Relaxed surfaces of KSmB12 (Fm-3m)

Miller indices refer to the conventional cell with roughly a = 8.3 Å. A slab's termination, or an adsorbate's site, needn't be the most stable one. Unless it was free, the lattice is the bulk crystal's, which may come from another functional.

A (111) slab (36 B, 3 K and 3 Sm atoms), relaxed in PBEsol with the first 14 atoms held:
42
Lattice="5.8601 0 0 -2.9301 5.075 0 0 0 28.4873" pbc="T T F"
B 0 2.374 12.565
B -0.874 3.888 12.565
B 0.874 3.888 12.565
Sm 2.93 1.692 13.047
B 0 1.009 13.53
B -2.056 4.57 13.53
B 2.056 4.57 13.53
B 0.874 0.505 14.957
B 4.986 0.505 14.957
B 2.93 4.066 14.957
K 0 3.383 15.44
B 2.056 1.187 15.923
B 3.804 1.187 15.923
B 2.93 2.701 15.923
B 0.81 0.468 7.916
B 5.05 0.468 7.916
B 2.93 4.14 7.916
Sm 0 3.383 8.543
B 2.058 1.188 8.692
B 3.802 1.188 8.692
B 2.93 2.699 8.692
B 2.93 0.682 10.148
B 2.056 2.197 10.148
B 3.805 2.197 10.148
K 0 0 10.734
B -0.881 2.874 11.14
B 0.881 2.874 11.14
B 0 4.401 11.14
B 2.93 0.682 17.36
B 2.056 2.196 17.36
B 3.804 2.196 17.36
Sm 0 0 17.719
B -0.871 2.881 18.315
B 0.871 2.881 18.315
B 0 4.389 18.315
B 0 2.388 19.785
B -0.862 3.881 19.785
B 0.862 3.881 19.785
B 0 0.927 20.449
B -2.127 4.611 20.449
B 2.127 4.611 20.449
K 2.93 1.692 20.628

A (100) slab (72 B, 6 K and 6 Sm atoms), relaxed in PBEsol:
84
Lattice="8.2875 0 0 0 8.2875 0 0 0 27.9912" pbc="T T F"
K 0 0 7.643
Sm 4.144 0 8.426
B 2.127 1.954 8.732
B 6.161 1.954 8.732
B 2.127 6.333 8.732
B 6.161 6.333 8.732
B 0.827 2.066 9.821
B 7.46 2.066 9.821
B 2.075 3.314 9.751
B 6.212 3.314 9.751
B 2.075 4.973 9.751
B 6.212 4.973 9.751
B 0.827 6.221 9.821
B 7.46 6.221 9.821
B 3.324 2.079 9.944
B 4.963 2.079 9.944
B 3.324 6.209 9.944
B 4.963 6.209 9.944
B 2.07 0.818 10.03
B 6.217 0.818 10.03
B 2.07 7.47 10.03
B 6.217 7.47 10.03
B 2.044 2.159 11.082
B 6.244 2.159 11.082
B 2.044 6.129 11.082
B 6.244 6.129 11.082
K 0 4.144 11.889
Sm 4.144 4.144 11.878
Sm 0 0 11.977
K 4.144 0 12.033
B 2.063 2.133 12.773
B 6.224 2.133 12.773
B 2.063 6.154 12.773
B 6.224 6.154 12.773
B 2.061 0.835 13.942
B 6.226 0.835 13.942
B 2.061 7.453 13.942
B 6.226 7.453 13.942
B 0.831 2.072 13.996
B 3.305 2.072 13.996
B 4.982 2.072 13.996
B 7.457 2.072 13.996
B 2.061 3.309 14.05
B 6.226 3.309 14.05
B 2.061 4.979 14.05
B 6.226 4.979 14.05
B 0.831 6.216 13.996
B 3.305 6.216 13.996
B 4.982 6.216 13.996
B 7.457 6.216 13.996
B 2.063 2.011 15.218
B 6.224 2.011 15.218
B 2.063 6.277 15.218
B 6.224 6.277 15.218
Sm 0 4.144 16.014
K 4.144 4.144 15.958
K 0 0 16.103
Sm 4.144 0 16.113
B 2.044 1.985 16.91
B 6.244 1.985 16.91
B 2.044 6.303 16.91
B 6.244 6.303 16.91
B 3.324 2.065 18.048
B 4.963 2.065 18.048
B 2.07 3.326 17.961
B 6.217 3.326 17.961
B 2.07 4.962 17.961
B 6.217 4.962 17.961
B 3.324 6.223 18.048
B 4.963 6.223 18.048
B 2.075 0.829 18.241
B 6.212 0.829 18.241
B 0.827 2.078 18.17
B 7.46 2.078 18.17
B 0.827 6.21 18.17
B 7.46 6.21 18.17
B 2.075 7.458 18.241
B 6.212 7.458 18.241
B 2.127 2.189 19.259
B 6.161 2.189 19.259
B 2.127 6.098 19.259
B 6.161 6.098 19.259
Sm 4.144 4.144 19.565
K 0 4.144 20.348

A (211) slab (84 B, 7 K and 7 Sm atoms), relaxed in PBEsol with the first 36 atoms held:
98
Lattice="5.8601 0 0 0 14.3544 0 0 0 26.8972" pbc="T T F"
B 2.93 6.695 11.341
B 2.93 13.872 11.341
B 0 2.875 11.668
B 0 10.052 11.668
B 2.056 5.267 11.846
B 3.804 5.267 11.846
B 2.056 12.445 11.846
B 3.804 12.445 11.846
Sm 2.93 2.392 12.35
K 2.93 9.57 12.35
B 2.056 6.695 12.855
B 3.804 6.695 12.855
B 2.056 13.872 12.855
B 3.804 13.872 12.855
B 0 1.91 13.033
B 0 9.087 13.033
B 2.93 5.267 13.36
B 2.93 12.445 13.36
B 0.874 0.483 13.538
B 4.986 0.483 13.538
B 0.874 7.66 13.538
B 4.986 7.66 13.538
K 0 4.785 14.042
Sm 0 11.962 14.042
B 0.874 1.91 14.547
B 4.986 1.91 14.547
B 0.874 9.087 14.547
B 4.986 9.087 14.547
B 2.93 4.302 14.725
B 2.93 11.479 14.725
B 0 0.483 15.051
B 0 7.66 15.051
B 2.056 2.875 15.229
B 3.804 2.875 15.229
B 2.056 10.052 15.229
B 3.804 10.052 15.229
B 2.93 1.574 8.138
B 0.884 6.515 8.126
B 4.977 6.515 8.126
B 2.93 8.922 8.115
B 0.86 13.551 8.056
B 5 13.551 8.056
B 0 12.25 8.227
B 0 5.261 8.332
B 1.972 0.298 8.424
B 3.888 0.298 8.424
B 1.994 7.626 8.387
B 3.866 7.626 8.387
K 2.93 4.596 8.686
Sm 2.93 11.999 9.241
B 1.997 1.834 9.466
B 3.863 1.834 9.466
B 2.012 9.086 9.485
B 3.848 9.086 9.485
B 0 4.212 9.617
B 0 11.387 9.625
B 2.93 0.439 9.905
B 2.93 7.67 9.897
B 0.877 2.831 10.164
B 4.983 2.831 10.164
B 0.871 10.018 10.189
B 4.989 10.018 10.189
K 0 0.006 10.733
Sm 0 7.117 10.811
B 0.878 4.286 11.151
B 4.982 4.286 11.151
B 0.874 11.472 11.159
B 4.987 11.472 11.159
K 2.93 0.008 15.619
Sm 2.93 7.111 15.625
B 2.053 4.31 16.207
B 3.807 4.31 16.207
B 2.042 11.499 16.217
B 3.818 11.499 16.217
B 0 13.898 16.447
B 0 6.665 16.461
B 2.93 2.926 16.762
B 2.93 10.088 16.762
B 0.877 5.234 16.897
B 4.983 5.234 16.897
B 0.867 12.467 16.933
B 4.993 12.467 16.933
Sm 0 2.272 17.201
K 0 9.607 17.615
B 2.93 1.836 17.985
B 0.895 6.583 18.048
B 4.965 6.583 18.048
B 2.93 8.958 18.001
B 0.861 13.91 17.982
B 4.999 13.91 17.982
B 2.046 7.691 18.289
B 3.814 7.691 18.289
B 0 5.163 18.388
B 2.123 0.516 18.455
B 3.738 0.516 18.455
B 0 12.456 18.465
Sm 2.93 12.344 18.64
K 2.93 4.682 19.31

A (311) slab (60 B, 5 K and 5 Sm atoms), relaxed in PBEsol with the first 26 atoms held:
70
Lattice="5.8601 0 0 -2.9301 9.718 0 0 0 27.7909" pbc="T T F"
B -0.874 6.091 11.769
B 0.874 6.091 11.769
Sm 0 1.767 12.021
B -2.056 7.161 12.273
B 2.056 7.161 12.273
B 0 4.774 12.515
B 2.93 1.41 12.778
B -2.056 8.742 13.019
B 2.056 8.742 13.019
K 2.93 4.417 13.271
B 2.056 0.093 13.523
B 3.804 0.093 13.523
B 2.93 7.424 13.764
B 0 4.061 14.027
B 2.056 1.674 14.268
B 3.804 1.674 14.268
Sm 0 7.068 14.52
B 0.874 2.743 14.772
B 4.986 2.743 14.772
B 2.93 0.356 15.013
B 2.93 6.711 15.276
B -0.874 4.324 15.517
B 0.874 4.324 15.517
K 0 0 15.77
B 2.056 5.394 16.022
B 3.804 5.394 16.022
B -0.002 0.243 7.974
K 0 3.502 8.045
B -0.862 7.614 8.346
B 0.859 7.613 8.347
B -1.973 8.768 8.506
B 1.971 8.767 8.507
B -0.003 6.367 8.761
B 2.93 3.228 9.098
B 0.927 0.761 9.228
B 4.931 0.761 9.229
B 2.06 1.865 9.719
B 3.799 1.864 9.719
Sm 2.933 6.157 9.741
B 2.93 9.188 9.943
B 0 5.726 10.282
B 2.037 3.424 10.554
B 3.823 3.424 10.554
K 0 8.858 10.834
B -0.878 4.475 11.079
B 0.878 4.476 11.079
B 2.929 2.099 11.226
B 2.93 8.485 11.521
B 0 3.011 16.277
B 0 9.382 16.529
B -2.042 6.992 16.721
B 2.042 6.992 16.721
Sm 2.93 2.649 16.875
B -0.861 8.049 17.244
B 0.862 8.049 17.244
B 2.93 5.723 17.523
B 0 2.274 17.838
B -0.863 9.612 18.021
B 0.864 9.612 18.021
K 0 5.404 18.391
B 0.902 0.951 18.508
B 4.958 0.951 18.509
B 0 8.29 18.78
B 2.931 5.009 19.045
Sm 2.93 8.044 19.018
B 0.957 2.6 19.298
B 4.904 2.6 19.298
B 2.062 3.755 19.4
B 3.8 3.755 19.4
B 0 1.404 19.851
